Relaxed structures from a DFT study of the reaction Si-CH3 + H2 → Si-H + CH4 of one molecule with one Si-CH3 bond in hydrogenated amorphous silicon carbonitride (SiCN:H) with 39% H (modelled as Si36N22C28H54)

They can include metastable forms, forms that only their symmetry keeps from distorting, and reference structures, such as a clean host or a free molecule. Many lattices were held, and may come from another functional. Learned potentials proposed many of the starting structures, and made any amorphous part.

A cell of the film with the gas or its products, at a minimum along the reaction's path (28 C, 56 H, 22 N and 36 Si atoms), relaxed in r2SCAN+rVV10:
142
Lattice="11.5422 -0.4428 -0.017 -0.4551 11.1188 -0.7802 -0.0184 -0.7588 11.5805" pbc="T T T"
Si 5.363 7.404 -0.102
Si 2.439 2.283 0.018
N 11.236 4.236 0.044
Si 1.409 5.22 -0.039
H 2.887 7.949 0.113
Si 4.651 4.492 0.199
H 4.354 0.83 0.323
N 5.523 3.04 0.52
H 5.964 8.63 0.495
C 2.717 4.057 0.747
H 1.421 6.528 0.675
Si 11.116 2.647 0.753
H 2.914 -0.01 0.876
C 3.444 0.951 0.918
H 9.682 2.256 0.852
H 10.607 10.436 0.913
Si 7.613 5.435 1.041
C 5.694 5.9 1.007
H 8.313 7.718 1.364
H 1.271 -0.015 1.773
H 9.502 6.639 2.021
C 8.421 6.827 2.001
Si 6.146 3.081 2.094
N 7.671 3.977 2.101
H 4.394 9.225 2.118
H -0.009 10.226 2.282
C 0.368 -0.043 2.378
C 0.344 3.121 2.436
Si 2.08 3.809 2.522
H 6.844 9.079 2.52
H 2.767 10.268 2.568
Si 3.947 1.298 2.676
H 9.297 1.059 2.836
N 5.787 1.562 2.863
Si 5.412 5.775 2.903
H 11.286 3.365 3.027
N 5.083 4.089 3.027
H 10.268 4.967 3.086
H 1.117 5.85 3.103
Si 0.023 1.526 3.34
N 6.509 8.473 3.268
N 3.024 2.638 3.376
Si 4.791 8.602 3.394
N 1.891 5.292 3.471
N 4.221 6.961 3.47
N 3.463 0.052 3.736
N 9.869 1.028 3.682
Si 7.676 7.257 3.67
Si 8.023 4.375 3.826
H -0.135 7.535 3.966
H 10.456 9.629 4.048
H 7.113 10.351 3.977
C 9.8 4.968 4.079
C 6.778 5.767 4.24
Si 4.21 3.363 4.378
Si 3.008 6.177 4.44
Si 6.428 1.587 4.527
H 0.751 1.577 4.621
H 10.295 4.18 4.663
N 4.155 9.533 4.742
Si 10.296 6.617 4.834
N 8.925 7.662 4.766
C 7.79 2.881 4.907
C 11.057 9.787 4.943
Si 8.967 1.336 5.106
C 7.486 0.216 5.198
H 8.962 8.564 5.218
H -0.019 9.286 5.249
Si 3.962 0.079 5.37
C 3.974 4.897 5.371
H 0.798 -0.221 5.479
C 4.871 1.861 5.463
N 2.42 7.346 5.629
Si 5.688 5.634 5.815
H 6.218 8.061 5.923
Si 3.792 8.407 6.049
H 11.092 1.624 6.149
H 0.931 4.483 6.143
H 7.142 0.087 6.232
H 2.937 0.136 6.442
C 5.423 7.451 6.378
H 7.82 9.726 6.498
C 10.143 1.223 6.556
C 10.911 6.621 6.608
Si 7.791 3.436 6.72
Si 1.226 6.827 6.865
Si 3.189 4.717 7.004
C 1.38 5.003 7.001
H 10.627 7.63 6.953
Si 10.649 -0.488 7.142
Si 5.083 2.646 7.129
N 9.412 3.919 7.211
C 6.203 4.307 7.209
H 3.405 9.215 7.228
C 8.688 9.84 7.154
H 7.68 2.111 7.413
H 5.56 7.538 7.459
N 3.528 3.164 7.644
H 8.896 8.874 7.626
Si 9.905 5.494 7.795
H 7.853 6.722 7.834
H 1.363 -0.397 7.988
Si 10.039 2.416 7.968
H 5.608 1.697 8.148
N 3.981 5.775 8.186
N 8.586 6.36 8.439
H -0.275 10.248 8.428
C 0.439 -0.077 8.493
N 1.744 7.332 8.465
N 0.171 2.83 8.572
H 8.839 -0.589 8.733
Si 0.707 4.462 8.658
H 1.447 8.224 8.844
Si 5.431 5.037 8.863
H 6.439 9.475 8.864
H 4.79 10.108 9.086
H 3.359 0.897 9.262
Si 3.281 3.294 9.35
C 10.81 5.009 9.302
H 6.162 7.296 9.326
Si 0.87 1.467 9.427
Si 2.841 6.312 9.381
C 5.83 10.197 9.409
C 9.219 2.33 9.643
H 8.125 2.378 9.654
C 2.727 1.627 9.778
C 2.06 4.654 9.831
H 11.219 5.883 9.827
C 6.266 6.352 9.887
H 6.652 0.083 9.958
N 4.769 3.884 10.043
Si 8.082 6.189 10.092
H 9.524 1.415 10.166
Si 9.915 3.89 10.511
H 5.912 10.008 10.483
H 3.79 8.21 10.6
H 8.651 7.348 10.84
C 3.603 7.158 10.879
N 8.45 4.733 11.055
C 0.556 1.212 11.295
H 5.975 1.851 11.312
H 0.305 0.156 11.456

A cell of the film after the reaction, with the volatile product taken out (27 C, 52 H, 22 N and 36 Si atoms), relaxed in r2SCAN+rVV10:
137
Lattice="11.5422 -0.4428 -0.017 -0.4551 11.1188 -0.7802 -0.0184 -0.7588 11.5805" pbc="T T T"
Si 5.365 7.407 -0.106
Si 2.442 2.283 0.015
N 11.24 4.239 0.046
Si 1.413 5.22 -0.041
H 2.889 7.956 0.107
Si 4.654 4.493 0.195
H 4.361 0.828 0.315
N 5.532 3.041 0.511
H 5.964 8.635 0.488
C 2.722 4.056 0.744
H 1.43 6.528 0.672
Si 11.12 2.65 0.757
H 2.919 -0.01 0.871
C 3.451 0.949 0.911
H 9.685 2.26 0.855
H 10.62 10.433 0.929
Si 7.615 5.439 1.039
C 5.697 5.903 1.003
H 8.319 7.721 1.365
H 1.284 -0.013 1.789
H 9.505 6.639 2.022
C 8.424 6.829 2.001
Si 6.149 3.083 2.089
N 7.673 3.979 2.098
H 4.393 9.22 2.115
H 0.006 10.232 2.302
C 0.381 -0.041 2.394
C 0.347 3.123 2.439
Si 2.084 3.808 2.52
H 6.845 9.078 2.516
H 2.775 10.266 2.562
Si 3.953 1.297 2.67
H 9.305 1.057 2.841
N 5.791 1.565 2.858
Si 5.413 5.775 2.899
H 11.293 3.37 3.03
N 5.083 4.089 3.02
H 10.271 4.967 3.086
H 1.12 5.848 3.101
Si 0.03 1.531 3.349
N 6.51 8.472 3.265
N 3.027 2.635 3.37
Si 4.792 8.601 3.391
N 1.895 5.292 3.469
N 4.222 6.96 3.467
N 3.47 0.051 3.729
N 9.875 1.03 3.689
Si 7.676 7.256 3.669
Si 8.026 4.375 3.823
H -0.137 7.54 3.965
H 7.115 10.352 3.967
C 9.802 4.969 4.078
H 10.435 9.641 4.062
C 6.779 5.765 4.236
Si 4.212 3.362 4.374
Si 3.011 6.176 4.438
Si 6.429 1.588 4.523
H 0.755 1.589 4.632
H 10.297 4.181 4.662
N 4.155 9.532 4.739
Si 10.296 6.618 4.833
N 8.922 7.659 4.769
C 7.792 2.882 4.906
C 11.031 9.791 4.962
Si 8.967 1.335 5.108
C 7.486 0.215 5.192
H 8.96 8.563 5.219
H -0.038 9.29 5.258
Si 3.963 0.078 5.366
C 3.976 4.895 5.367
H 0.768 -0.207 5.51
C 4.873 1.86 5.46
N 2.423 7.346 5.628
Si 5.69 5.632 5.811
H 6.22 8.057 5.912
Si 3.796 8.406 6.048
H 0.932 4.481 6.14
H 7.14 0.081 6.225
H 11.088 1.601 6.161
H 2.935 0.135 6.436
C 5.427 7.449 6.372
H 7.795 9.701 6.496
C 10.131 1.217 6.567
C 10.913 6.621 6.606
Si 7.793 3.437 6.719
Si 1.227 6.825 6.862
Si 3.191 4.715 7
C 1.381 5.001 6.998
H 10.63 7.629 6.952
Si 5.086 2.645 7.126
Si 10.618 -0.494 7.164
N 9.413 3.92 7.21
C 6.205 4.308 7.206
H 3.419 9.214 7.231
C 8.649 9.829 7.167
H 7.68 2.113 7.414
H 5.57 7.54 7.452
N 3.53 3.163 7.641
H 8.866 8.864 7.638
Si 9.907 5.494 7.793
H 7.857 6.725 7.831
H 1.329 -0.419 8.003
Si 10.037 2.418 7.971
H 5.611 1.695 8.145
N 3.981 5.775 8.181
N 8.589 6.36 8.436
C 0.413 -0.083 8.511
N 1.745 7.33 8.462
H -0.304 10.252 8.457
N 0.17 2.829 8.572
H 8.775 -0.607 8.745
Si 0.708 4.461 8.655
H 1.444 8.221 8.842
Si 5.433 5.039 8.859
H 3.354 0.894 9.258
Si 3.283 3.292 9.346
C 10.813 5.009 9.3
H 6.168 7.303 9.321
Si 0.866 1.465 9.43
Si 2.842 6.31 9.376
C 9.221 2.333 9.647
H 8.128 2.377 9.661
C 2.724 1.625 9.774
C 2.062 4.652 9.828
H 11.224 5.883 9.823
C 6.268 6.358 9.882
N 4.771 3.886 10.039
Si 8.085 6.192 10.089
H 9.533 1.419 10.168
Si 9.918 3.893 10.512
H 3.793 8.209 10.587
H 8.656 7.351 10.835
C 3.605 7.158 10.873
N 8.453 4.738 11.053
C 0.559 1.214 11.3
H 6.013 1.888 11.301
H 0.306 0.159 11.463

A cell of the film after the reaction, with the volatile product taken out (27 C, 52 H, 22 N and 36 Si atoms), relaxed in r2SCAN+rVV10:
137
Lattice="11.5422 -0.4428 -0.017 -0.4551 11.1188 -0.7802 -0.0184 -0.7588 11.5805" pbc="T T T"
Si 5.357 7.404 -0.103
Si 2.435 2.28 0.017
N 11.232 4.236 0.049
Si 1.406 5.217 -0.039
H 2.88 7.956 0.107
Si 4.646 4.491 0.198
H 4.355 0.827 0.317
N 5.523 3.038 0.514
H 5.955 8.632 0.49
C 2.714 4.053 0.747
H 1.422 6.526 0.674
Si 11.112 2.648 0.76
H 2.913 -0.013 0.872
C 3.445 0.947 0.913
H 9.678 2.257 0.858
H 10.614 10.427 0.939
Si 7.608 5.436 1.041
C 5.689 5.9 1.006
H 8.31 7.718 1.366
H 1.277 -0.012 1.793
H 9.497 6.637 2.024
C 8.416 6.827 2.003
Si 6.141 3.08 2.092
N 7.665 3.976 2.101
H 4.385 9.218 2.117
H 0.007 10.232 2.309
C 0.377 -0.043 2.4
C 0.34 3.122 2.442
Si 2.077 3.806 2.522
H 6.836 9.071 2.514
H 2.772 10.262 2.564
Si 3.946 1.295 2.673
H 9.3 1.059 2.844
N 5.783 1.562 2.861
Si 5.405 5.772 2.902
H 11.285 3.368 3.033
N 5.075 4.086 3.023
H 10.262 4.965 3.088
H 1.114 5.847 3.101
N 6.502 8.469 3.266
Si 0.024 1.53 3.353
N 3.019 2.632 3.373
Si 4.784 8.599 3.393
N 1.887 5.29 3.471
N 4.214 6.958 3.47
N 3.463 0.048 3.732
N 9.869 1.03 3.692
Si 7.668 7.253 3.671
Si 8.018 4.372 3.826
H -0.147 7.538 3.967
H 7.11 10.351 3.964
C 9.794 4.966 4.08
H 10.427 9.641 4.064
C 6.771 5.762 4.239
Si 4.204 3.359 4.376
Si 3.003 6.174 4.441
Si 6.422 1.585 4.526
H 0.748 1.587 4.637
H 10.289 4.178 4.664
N 4.148 9.53 4.741
Si 10.288 6.615 4.836
N 8.912 7.655 4.774
C 7.784 2.879 4.908
C 11.021 9.789 4.966
Si 8.959 1.333 5.111
C 7.479 0.212 5.192
H 8.958 8.565 5.21
H -0.048 9.288 5.26
Si 3.955 0.076 5.368
C 3.968 4.893 5.37
H 0.756 -0.207 5.516
C 4.866 1.857 5.463
N 2.414 7.344 5.631
Si 5.682 5.629 5.814
H 6.212 8.054 5.911
Si 3.789 8.403 6.049
H 0.924 4.48 6.145
H 7.133 0.073 6.225
H 11.081 1.597 6.165
H 2.927 0.131 6.438
C 5.42 7.447 6.374
H 7.785 9.689 6.494
C 10.123 1.215 6.569
C 10.905 6.618 6.609
Si 7.785 3.434 6.721
Si 1.219 6.824 6.866
Si 3.183 4.712 7.003
C 1.374 5 7.002
H 10.622 7.626 6.955
Si 5.078 2.642 7.129
Si 10.605 -0.496 7.168
N 9.405 3.917 7.213
C 6.197 4.304 7.209
H 3.411 9.21 7.233
C 8.635 9.827 7.168
H 7.672 2.11 7.415
H 5.565 7.54 7.454
N 3.522 3.16 7.644
H 8.856 8.868 7.648
Si 9.899 5.492 7.797
H 7.852 6.726 7.835
H 1.311 -0.436 8.017
Si 10.029 2.416 7.973
H 5.603 1.692 8.148
N 3.975 5.772 8.185
N 8.582 6.358 8.44
C 0.396 -0.089 8.52
N 1.734 7.327 8.466
H -0.331 10.252 8.467
N 0.162 2.825 8.573
H 8.753 -0.604 8.738
Si 0.7 4.457 8.658
H 1.484 8.243 8.824
Si 5.425 5.036 8.862
H 3.345 0.889 9.26
Si 3.275 3.288 9.348
C 10.806 5.006 9.303
H 6.16 7.299 9.324
Si 0.856 1.462 9.433
Si 2.834 6.307 9.378
C 9.213 2.331 9.649
H 8.12 2.376 9.663
C 2.715 1.621 9.775
C 2.054 4.649 9.83
H 11.217 5.881 9.824
C 6.261 6.354 9.885
N 4.763 3.882 10.042
Si 8.078 6.189 10.093
H 9.524 1.417 10.17
Si 9.911 3.891 10.514
H 3.787 8.206 10.588
H 8.648 7.349 10.838
C 3.597 7.156 10.874
N 8.445 4.735 11.056
C 0.551 1.212 11.303
H 6.002 1.883 11.304
H 0.298 0.156 11.466

A cell of the film after the gas was taken out (28 C, 54 H, 22 N and 36 Si atoms), relaxed in r2SCAN+rVV10:
140
Lattice="11.5422 -0.4428 -0.017 -0.4551 11.1188 -0.7802 -0.0184 -0.7588 11.5805" pbc="T T T"
H 6.133 2.664 -0.204
H 0.43 0.935 -0.043
Si 1.516 5.237 0.04
Si 5.476 7.424 -0.025
Si 2.547 2.308 0.096
N 11.344 4.255 0.123
H 2.995 7.917 0.214
Si 4.763 4.515 0.274
H 4.465 0.85 0.381
N 5.638 3.06 0.587
H 6.073 8.654 0.564
Si 11.226 2.669 0.837
C 2.827 4.081 0.829
H 1.524 6.547 0.751
H 3.024 0.015 0.947
H 9.793 2.276 0.94
C 3.559 0.973 0.983
H 10.723 10.44 1.033
Si 7.726 5.456 1.115
C 5.81 5.921 1.081
H 8.433 7.736 1.439
H 1.385 0.02 1.853
H 9.619 6.653 2.097
C 8.538 6.845 2.076
Si 6.259 3.101 2.164
N 7.786 3.993 2.17
H 4.509 9.231 2.186
H 0.148 10.261 2.389
C 0.496 -0.018 2.477
C 0.458 3.149 2.519
Si 2.194 3.837 2.607
H 6.962 9.099 2.599
H 2.911 10.277 2.616
Si 4.064 1.319 2.742
H 9.42 1.092 2.916
N 5.901 1.584 2.933
Si 5.523 5.791 2.976
H -0.145 3.836 3.124
N 5.192 4.105 3.096
H 10.385 4.987 3.164
H 1.235 5.877 3.192
N 6.624 8.487 3.342
Si 0.143 1.556 3.43
N 3.135 2.653 3.45
N 4.336 6.977 3.545
Si 4.904 8.618 3.467
N 2.007 5.32 3.565
Si 7.788 7.269 3.744
N 3.585 0.065 3.79
N 9.986 1.056 3.766
Si 8.138 4.389 3.896
H -0.03 7.559 4.045
H 7.223 10.369 4.049
H 10.508 9.658 4.135
C 9.914 4.983 4.155
C 6.894 5.774 4.304
Si 4.321 3.381 4.452
Si 3.13 6.209 4.532
Si 6.537 1.605 4.599
H 0.866 1.613 4.715
H 10.41 4.194 4.738
N 4.269 9.548 4.809
Si 10.406 6.632 4.914
N 9.026 7.667 4.857
C 7.899 2.9 4.982
C -0.433 10.255 5.049
Si 9.074 1.357 5.183
C 7.596 0.234 5.269
H 9.079 8.582 5.279
H 0.047 9.315 5.326
Si 4.07 0.09 5.428
C 4.092 4.915 5.447
C 4.981 1.876 5.537
H 0.84 -0.182 5.571
N 2.564 7.382 5.744
Si 5.811 5.641 5.882
H 6.375 8.046 5.962
H 11.195 1.62 6.237
H 1.046 4.497 6.216
Si 3.956 8.443 6.156
H 7.251 0.104 6.304
C 5.577 7.453 6.432
H 3.018 0.159 6.47
C 10.235 1.244 6.642
H 7.905 9.7 6.594
C 11.028 6.642 6.686
Si 7.902 3.455 6.796
Si 1.344 6.847 6.948
H 10.74 7.651 7.026
Si 3.303 4.739 7.079
C 1.493 5.02 7.072
Si 10.711 -0.466 7.242
Si 5.194 2.664 7.203
N 9.521 3.944 7.288
C 6.314 4.323 7.285
C 8.754 9.857 7.264
H 7.793 2.131 7.489
H 5.735 7.547 7.509
H 4.464 10.344 7.574
N 3.642 3.187 7.722
C 3.745 9.518 7.666
H 8.989 8.905 7.752
H 2.748 9.946 7.783
Si 10.016 5.517 7.872
H 7.97 6.755 7.908
H 1.442 -0.277 7.972
Si 10.144 2.443 8.047
H 5.718 1.714 8.224
N 4.087 5.805 8.263
N 8.699 6.385 8.514
H -0.085 10.243 8.459
C 0.539 -0.035 8.552
N 0.275 2.855 8.648
N 1.834 7.33 8.562
H 3.983 8.965 8.577
Si 0.817 4.485 8.731
H 8.867 -0.57 8.828
Si 5.539 5.063 8.936
H 1.462 8.177 8.979
H 3.461 0.923 9.348
Si 3.391 3.315 9.426
C 10.92 5.029 9.379
H 6.273 7.326 9.401
Si 0.971 1.494 9.507
Si 2.946 6.322 9.467
H 8.234 2.394 9.737
C 9.328 2.352 9.723
C 2.828 1.654 9.857
C 2.168 4.667 9.91
H -0.216 6.345 9.924
C 6.375 6.38 9.96
N 4.879 3.91 10.118
H 9.642 1.437 10.241
Si 8.192 6.213 10.167
Si 10.024 3.911 10.588
H 3.865 8.224 10.727
H 8.761 7.37 10.916
C 3.705 7.161 10.974
N 8.559 4.757 11.127
C 0.663 1.232 11.376

A cell of the film with the gas or its products, at a minimum along the reaction's path (28 C, 56 H, 22 N and 36 Si atoms), relaxed in r2SCAN+rVV10:
142
Lattice="11.5422 -0.4428 -0.017 -0.4551 11.1188 -0.7802 -0.0184 -0.7588 11.5805" pbc="T T T"
Si 5.499 7.432 -0.107
Si 2.571 2.317 0.013
Si 1.541 5.247 -0.042
N -0.174 4.709 0.06
H 3.021 7.941 0.128
Si 4.787 4.523 0.192
H 4.487 0.857 0.294
N 5.662 3.069 0.506
H 6.099 8.661 0.485
C 2.853 4.09 0.747
H 1.55 6.558 0.667
Si 11.251 2.679 0.756
H 3.048 0.024 0.863
C 3.583 0.981 0.899
H 9.817 2.286 0.859
H 10.754 10.462 0.941
Si 7.751 5.466 1.034
C 5.834 5.929 1
H 8.457 7.747 1.358
H 1.417 0.026 1.785
H 9.643 6.664 2.016
C 8.563 6.856 1.996
Si 6.285 3.11 2.081
N 7.811 4.003 2.089
H 4.531 9.236 2.101
H 0.156 10.271 2.308
C 0.52 -0.005 2.397
C 0.482 3.16 2.438
Si 2.219 3.846 2.524
H 6.979 9.092 2.501
H 2.933 10.288 2.532
Si 4.091 1.328 2.656
H 9.445 1.102 2.836
N 5.929 1.592 2.849
Si 5.547 5.8 2.894
H -0.119 3.848 3.042
N 5.219 4.113 3.015
H 10.41 4.998 3.084
H 1.257 5.883 3.113
Si 0.168 1.569 3.35
N 6.646 8.494 3.257
N 3.161 2.662 3.365
Si 4.926 8.625 3.383
N 2.031 5.328 3.483
N 4.359 6.985 3.463
N 3.613 0.074 3.706
N 10.012 1.068 3.686
Si 7.811 7.279 3.663
Si 8.163 4.399 3.815
H 7.253 10.381 3.948
H -0.009 7.572 3.964
C 9.939 4.994 4.075
H 10.533 9.674 4.054
C 6.918 5.784 4.223
Si 4.346 3.389 4.369
Si 6.563 1.614 4.517
Si 3.154 6.216 4.45
H 0.891 1.626 4.635
H 10.434 4.206 4.658
N 4.291 9.556 4.725
Si 10.428 6.644 4.834
N 9.048 7.678 4.777
C 7.924 2.91 4.901
C -0.411 10.265 4.971
Si 9.098 1.367 5.103
C 7.622 0.241 5.18
H 9.098 8.592 5.204
H 0.067 9.322 5.244
Si 4.094 0.099 5.344
C 4.116 4.923 5.365
H 0.865 -0.173 5.499
C 5.007 1.884 5.455
N 2.588 7.389 5.662
Si 5.835 5.651 5.801
H 6.399 8.056 5.882
H 1.071 4.504 6.133
Si 3.979 8.451 6.073
H 7.275 0.098 6.212
H 11.218 1.627 6.158
H 3.04 0.168 6.385
C 5.6 7.462 6.351
H 7.913 9.734 6.523
C 10.257 1.252 6.563
C 11.051 6.651 6.605
Si 7.925 3.464 6.715
Si 1.367 6.854 6.865
H 10.765 7.66 6.948
Si 3.327 4.747 6.997
C 1.516 5.028 6.989
Si 5.218 2.672 7.121
Si 10.731 -0.458 7.163
N 9.544 3.953 7.207
C 6.337 4.332 7.203
C 8.772 9.87 7.186
H 7.815 2.139 7.408
H 5.757 7.557 7.429
H 4.486 10.356 7.484
N 3.666 3.196 7.64
C 3.767 9.53 7.58
H 8.996 8.91 7.663
H 2.77 9.96 7.694
Si 10.04 5.526 7.791
H 7.993 6.762 7.827
H 1.454 -0.303 7.916
Si 10.166 2.451 7.967
H 5.742 1.722 8.142
N 4.11 5.813 8.181
N 8.723 6.395 8.433
H -0.099 10.262 8.401
C 0.551 -0.032 8.481
N 1.858 7.34 8.478
H 4.004 8.983 8.495
N 0.299 2.863 8.566
Si 0.841 4.494 8.649
H 8.906 -0.56 8.76
Si 5.563 5.072 8.854
H 1.468 8.175 8.902
H 3.486 0.932 9.266
Si 3.414 3.323 9.344
C 10.944 5.038 9.297
H 6.296 7.337 9.321
Si 0.994 1.502 9.426
Si 2.97 6.331 9.385
C 9.351 2.361 9.643
H 8.257 2.404 9.658
C 2.851 1.662 9.774
C 2.192 4.676 9.828
H -0.192 6.354 9.843
C 6.399 6.389 9.878
N 4.902 3.919 10.036
Si 8.215 6.224 10.086
H 9.664 1.447 10.162
H 6.79 -0.918 10.42
H 6.391 10.059 10.371
Si 10.048 3.921 10.507
H 3.9 8.235 10.634
H 8.781 7.383 10.835
C 3.732 7.174 10.889
N 8.584 4.768 11.047
C 0.687 1.243 11.295
H 6.131 1.901 11.296
H 0.437 0.187 11.457

A cell of the film with the gas or its products, at a minimum along the reaction's path (28 C, 56 H, 22 N and 36 Si atoms), relaxed in r2SCAN+rVV10:
142
Lattice="11.5422 -0.4428 -0.017 -0.4551 11.1188 -0.7802 -0.0184 -0.7588 11.5805" pbc="T T T"
Si 5.516 7.412 -0.16
Si 1.559 5.226 -0.097
Si 2.59 2.298 -0.037
N -0.16 4.699 0.011
Si 4.808 4.502 0.14
H 3.035 7.906 0.08
H 4.518 0.854 0.248
H 6.112 8.646 0.421
N 5.689 3.053 0.459
H 1.574 6.538 0.608
Si 11.264 2.678 0.723
C 2.876 4.071 0.692
H 3.084 0.004 0.808
H 9.832 2.28 0.82
C 3.61 0.968 0.85
C 5.855 5.912 0.948
H 10.781 10.455 0.868
Si 7.773 5.453 0.983
H 8.489 7.733 1.309
H 1.443 0.023 1.711
C 8.589 6.841 1.945
Si 6.313 3.095 2.035
N 7.838 3.992 2.039
H 9.669 6.644 1.964
H 4.54 9.221 2.051
H 0.187 10.255 2.227
C 0.547 -0.015 2.324
C 0.501 3.154 2.4
H 6.993 9.082 2.438
Si 2.243 3.832 2.474
H 2.946 10.278 2.493
Si 4.114 1.314 2.61
H 9.466 1.009 2.777
N 5.952 1.576 2.803
Si 5.575 5.789 2.847
H -0.09 3.835 3.022
N 5.25 4.101 2.97
H 10.439 4.992 3.036
H 1.28 5.869 3.063
N 6.661 8.479 3.191
Si 0.19 1.55 3.29
N 3.188 2.651 3.315
Si 4.944 8.611 3.33
N 2.057 5.315 3.429
N 4.382 6.97 3.415
N 10.035 1.029 3.624
Si 7.841 7.281 3.61
N 3.63 0.064 3.665
Si 8.191 4.394 3.764
H 0.04 7.565 3.92
H 7.297 10.376 3.857
C 9.965 5 4.025
H 10.816 9.622 4.014
C 6.947 5.782 4.179
Si 4.374 3.376 4.319
Si 3.177 6.2 4.4
Si 6.59 1.597 4.469
H 0.906 1.607 4.577
H 10.461 4.221 4.619
N 9.102 7.723 4.68
N 4.312 9.539 4.674
C 7.952 2.896 4.843
Si 10.457 6.658 4.776
C -0.155 10.274 4.935
Si 9.122 1.348 5.037
C 7.652 0.218 5.124
Si 4.126 0.086 5.3
C 4.139 4.908 5.316
H 9.045 8.541 5.278
H 0.298 9.342 5.283
C 5.035 1.87 5.403
H 1.126 -0.177 5.46
N 2.608 7.369 5.615
Si 5.858 5.639 5.753
H 6.42 8.055 5.86
Si 3.998 8.437 6.024
H 11.237 1.652 6.099
H 1.089 4.479 6.069
H 7.329 0.027 6.157
C 5.619 7.449 6.311
H 3.093 0.166 6.36
C 10.287 1.237 6.492
H 9.123 9.855 6.528
C 11.064 6.645 6.555
Si 7.945 3.445 6.659
Si 1.382 6.832 6.813
Si 3.342 4.724 6.942
C 1.528 5.002 6.93
H 10.78 7.65 6.916
Si 10.821 -0.476 7.019
Si 5.238 2.653 7.069
N 9.563 3.931 7.155
C 6.356 4.311 7.152
H 7.836 2.117 7.349
H 5.757 7.534 7.392
H 4.509 10.333 7.447
C 3.774 9.519 7.525
N 3.68 3.17 7.584
H 2.781 9.969 7.605
H 0.717 10.362 7.578
Si 10.056 5.509 7.737
H 8.038 6.802 7.782
Si 10.176 2.423 7.915
H 5.761 1.704 8.091
N 4.124 5.788 8.129
N 8.745 6.384 8.383
N 1.876 7.314 8.427
H 3.973 8.97 8.448
N 0.308 2.829 8.514
C 0.324 -0.101 8.601
Si 0.854 4.462 8.59
H 10.837 10.048 8.578
Si 5.575 5.042 8.803
H 1.417 8.097 8.881
H 3.493 0.892 9.207
C 10.962 5.013 9.24
Si 3.42 3.285 9.287
Si 2.984 6.3 9.333
H 6.3 7.304 9.262
Si 0.975 1.467 9.395
H 7.766 9.607 9.509
H 7.339 -0.096 9.65
C 9.362 2.34 9.592
H 8.269 2.386 9.609
C 2.844 1.615 9.708
C 2.204 4.643 9.77
H -0.169 6.323 9.79
C 6.41 6.361 9.823
N 4.91 3.883 9.981
Si 8.228 6.207 10.032
H 9.667 1.422 10.11
H 6.12 9.968 10.099
C 7.516 -0.713 10.535
Si 10.065 3.902 10.453
H 3.903 8.204 10.583
C 3.744 7.143 10.839
H 8.781 7.368 10.788
N 8.604 4.753 10.993
H 7.937 -0.096 11.333
C 0.707 1.244 11.273
H 6.145 1.866 11.251
H 0.457 0.188 11.438
